Relaxed crystal structures

Hf2TeSe (P-6m2), relaxed in r2SCAN:
{"group": "P-6m2", "cell": {"a": 3.627, "c": 7.484}, "sites": [["Hf", "2h", "1/3", "2/3", 0.2358], ["Se", "1a", 0, 0, 0], ["Te", "1b", 0, 0, 0.5]]}

Hf6WSb2 (P-62m), relaxed in r2SCAN:
{"group": "P-62m", "cell": {"a": 7.779, "c": 3.684}, "sites": [["Hf", "3g", 0.2512, 0, 0.5], ["Hf", "3f", 0.6055, 0, 0], ["W", "1a", 0, 0, 0], ["Sb", "2d", "1/3", "2/3", 0.5]]}

Hf4Ta3 (P6/mmm), relaxed in r2SCAN:
{"group": "P6/mmm", "cell": {"a": 5.438, "c": 5.599}, "sites": [["Hf", "2e", 0, 0, 0.2613], ["Hf", "2d", "1/3", "2/3", 0.5], ["Ta", "3f", 0.5, 0, 0]]}

Hf3Ta3Bi2 (R32), relaxed in r2SCAN:
{"group": "R32", "cell": {"a": 7.613, "c": 9.917}, "sites": [["Hf", "9d", 0.7491, 0, 0], ["Ta", "9e", 0.2299, 0, 0.5], ["Bi", "6c", 0, 0, 0.2416]]}

HfTcSb (F-43m), relaxed in r2SCAN:
{"group": "F-43m", "cell": {"a": 6.339}, "sites": [["Hf", "4a", 0, 0, 0], ["Tc", "4c", 0.25, 0.25, 0.25], ["Sb", "4b", 0.5, 0.5, 0.5]]}

TaTcSb (F-43m), relaxed in r2SCAN:
{"group": "F-43m", "cell": {"a": 6.217}, "sites": [["Ta", "4a", 0, 0, 0], ["Tc", "4c", 0.25, 0.25, 0.25], ["Sb", "4b", 0.5, 0.5, 0.5]]}

HfMoSb (I4/mmm), relaxed in r2SCAN:
{"group": "I4/mmm", "cell": {"a": 4.372, "c": 13.257}, "sites": [["Hf", "4e", 0, 0, 0.1315], ["Mo", "4c", 0, 0.5, 0], ["Sb", "4e", 0, 0, 0.3616]]}

HfTcSb (I4/mmm), relaxed in r2SCAN:
{"group": "I4/mmm", "cell": {"a": 4.343, "c": 12.916}, "sites": [["Hf", "4e", 0, 0, 0.1307], ["Tc", "4c", 0, 0.5, 0], ["Sb", "4e", 0, 0, 0.3632]]}

Hf3SbAs2 (P63/mmc), relaxed in r2SCAN:
{"group": "P6_3/mmc", "cell": {"a": 3.9, "c": 19.148}, "sites": [["Hf", "2a", 0, 0, 0], ["Hf", "4f", "1/3", "2/3", 0.8469], ["As", "4f", "1/3", "2/3", 0.0787], ["Sb", "2b", 0, 0, 0.25]]}

PaHfW (P3m1), relaxed in r2SCAN:
{"group": "P3m1", "cell": {"a": 4.745, "c": 3.111}, "sites": [["Pa", "1a", 0, 0, 0], ["Hf", "1b", "1/3", "2/3", 0.3753], ["W", "1c", "2/3", "1/3", 0.7295]]}

Hf3Sb (Pm-3n), relaxed in r2SCAN:
{"group": "Pm-3n", "cell": {"a": 5.552}, "sites": [["Hf", "6c", 0.25, 0, 0.5], ["Sb", "2a", 0, 0, 0]]}

Hf3TaSb4 (R3), relaxed in r2SCAN:
{"group": "R3", "cell": {"a": 7.894, "c": 9.536}, "sites": [["Ta", "3a", 0, 0, 0.144], ["Hf", "9b", 0.0683, 0.6401, 0.291], ["Sb", "3a", 0, 0, 0.8497], ["Sb", "9b", 0.2688, 0.042, 0.3887]]}
